Relaxed structures from a DFT study of the fcc Ir(111) / 2 atomic planes of bcc Mo(110) / fcc Ir(111) junction

They can include metastable forms and reference structures, such as a clean host or a free molecule. Learned potentials proposed many of the starting structures, and made any amorphous part.

One of the parted halves (Ir75Mo28), relaxed in r2SCAN with the first 30 atoms held:
103
Lattice="8.1663 0 0 1.4116 11.8504 0 0 0 38" pbc="T T F"
Ir 1.337 0.775 6.5
Ir 4.059 0.775 6.5
Ir 6.781 0.775 6.5
Ir 2.708 3.145 6.5
Ir 5.43 3.145 6.5
Ir 8.152 3.145 6.5
Ir 1.357 5.515 6.5
Ir 4.079 5.515 6.5
Ir 6.801 5.515 6.5
Ir 2.728 7.885 6.5
Ir 5.45 7.885 6.5
Ir 8.173 7.885 6.5
Ir 1.377 10.255 6.5
Ir 4.099 10.255 6.5
Ir 6.822 10.255 6.5
Ir 1.345 2.353 8.715
Ir 4.067 2.353 8.715
Ir 6.79 2.353 8.715
Ir 2.717 4.723 8.715
Ir 5.439 4.723 8.715
Ir 8.161 4.723 8.715
Ir 1.366 7.093 8.715
Ir 4.088 7.093 8.715
Ir 6.81 7.093 8.715
Ir 2.737 9.463 8.715
Ir 5.459 9.463 8.715
Ir 8.181 9.463 8.715
Ir 4.108 11.833 8.715
Ir 6.83 11.833 8.715
Ir 9.552 11.833 8.715
Ir 2.7 1.56 10.893
Ir 5.425 1.56 10.895
Ir 8.142 1.556 10.907
Ir 1.35 3.93 10.907
Ir 4.069 3.935 10.9
Ir 6.788 3.933 10.903
Ir 2.724 6.306 10.912
Ir 5.445 6.306 10.909
Ir 8.167 6.302 10.91
Ir 1.376 8.669 10.912
Ir 4.1 8.673 10.914
Ir 6.82 8.674 10.917
Ir 2.747 11.038 10.901
Ir 5.47 11.037 10.896
Ir 8.19 11.036 10.908
Ir 1.341 0.758 13.102
Ir 4.064 0.772 13.115
Ir 6.778 0.762 13.113
Ir 2.708 3.144 13.106
Ir 5.426 3.146 13.11
Ir 8.138 3.145 13.107
Ir 1.352 5.513 13.128
Ir 4.082 5.517 13.13
Ir 6.798 5.512 13.13
Ir 2.737 7.879 13.145
Ir 5.461 7.879 13.14
Ir 8.183 7.871 13.141
Ir 1.395 10.238 13.129
Ir 4.108 10.243 13.12
Ir 6.84 10.242 13.134
Ir 1.319 2.345 15.304
Ir 4.056 2.326 15.329
Ir 4.149 11.834 15.319
Ir 9.552 11.83 15.344
Ir 6.754 2.343 15.372
Ir 2.705 4.734 15.376
Ir 5.413 4.711 15.4
Ir 8.14 4.701 15.397
Ir 1.389 7.088 15.426
Ir 4.111 7.099 15.428
Ir 6.83 7.084 15.425
Ir 2.803 9.47 15.437
Ir 5.495 9.471 15.434
Ir 8.224 9.454 15.403
Ir 6.808 11.836 15.358
Mo 1.432 0.787 17.462
Mo 2.666 3.091 17.455
Mo 1.525 10.349 17.533
Mo 6.741 0.768 17.558
Mo 8.095 3.04 17.57
Mo 5.303 3.102 17.604
Mo 1.316 5.467 17.59
Mo 4.032 5.535 17.601
Mo 6.776 5.458 17.592
Mo 5.569 7.947 17.62
Mo 8.284 7.914 17.622
Mo 6.949 10.344 17.587
Mo 2.825 7.965 17.664
Mo 4.328 10.488 17.657
Mo 4.102 0.973 18.568
Mo 3.015 4.053 19.782
Mo 8.433 4.06 19.844
Mo 7.428 6.492 19.841
Mo 1.924 6.6 19.833
Mo 8.996 9.058 19.84
Mo 3.513 9.222 19.758
Mo 1.66 11.655 19.847
Mo 1.714 1.759 19.851
Mo 6.793 1.791 19.899
Mo 5.627 4.269 19.869
Mo 4.534 6.644 19.891
Mo 6.31 8.869 19.888
Mo 6.993 11.333 19.993

One of the parted halves (Ir75), relaxed in r2SCAN with the first 30 atoms held:
75
Lattice="8.1663 0 0 1.4116 11.8504 0 0 0 38" pbc="T T F"
Ir 1.792 0.445 28.816
Ir 4.514 0.445 28.816
Ir 7.236 0.445 28.816
Ir 0.441 2.815 28.816
Ir 3.163 2.815 28.816
Ir 5.885 2.815 28.816
Ir 1.812 5.185 28.816
Ir 4.534 5.185 28.816
Ir 7.256 5.185 28.816
Ir 3.183 7.556 28.816
Ir 5.905 7.556 28.816
Ir 8.628 7.556 28.816
Ir 1.832 9.926 28.816
Ir 4.554 9.926 28.816
Ir 7.277 9.926 28.816
Ir 1.8 2.023 31.032
Ir 4.522 2.023 31.032
Ir 7.245 2.023 31.032
Ir 3.171 4.393 31.032
Ir 5.894 4.393 31.032
Ir 8.616 4.393 31.032
Ir 1.821 6.763 31.032
Ir 4.543 6.763 31.032
Ir 7.265 6.763 31.032
Ir 3.192 9.134 31.032
Ir 5.914 9.134 31.032
Ir 8.636 9.134 31.032
Ir 1.841 11.504 31.032
Ir 4.563 11.504 31.032
Ir 7.285 11.504 31.032
Ir 1.79 0.451 22.235
Ir 4.511 0.45 22.235
Ir 7.232 0.45 22.235
Ir 0.437 2.82 22.236
Ir 3.159 2.821 22.235
Ir 5.882 2.82 22.236
Ir 1.809 5.19 22.235
Ir 4.53 5.19 22.235
Ir 7.253 5.191 22.236
Ir 3.181 7.56 22.235
Ir 5.903 7.56 22.236
Ir 8.624 7.561 22.235
Ir 1.83 9.931 22.234
Ir 4.551 9.931 22.235
Ir 7.274 9.931 22.235
Ir 1.796 2.027 24.4
Ir 4.518 2.027 24.4
Ir 7.24 2.027 24.4
Ir 3.167 4.397 24.4
Ir 5.889 4.397 24.4
Ir 8.611 4.397 24.401
Ir 1.816 6.767 24.4
Ir 4.538 6.767 24.4
Ir 7.26 6.768 24.4
Ir 3.188 9.137 24.4
Ir 5.91 9.137 24.4
Ir 8.632 9.138 24.4
Ir 1.837 11.507 24.4
Ir 4.559 11.508 24.4
Ir 7.281 11.507 24.4
Ir 0.433 1.236 26.613
Ir 3.155 1.236 26.613
Ir 5.877 1.236 26.613
Ir 1.805 3.606 26.613
Ir 4.526 3.606 26.613
Ir 7.248 3.606 26.613
Ir 3.175 5.976 26.613
Ir 5.897 5.976 26.613
Ir 8.62 5.976 26.613
Ir 1.825 8.346 26.613
Ir 4.547 8.346 26.613
Ir 7.269 8.346 26.613
Ir 3.196 10.716 26.613
Ir 5.918 10.717 26.613
Ir 8.64 10.716 26.613
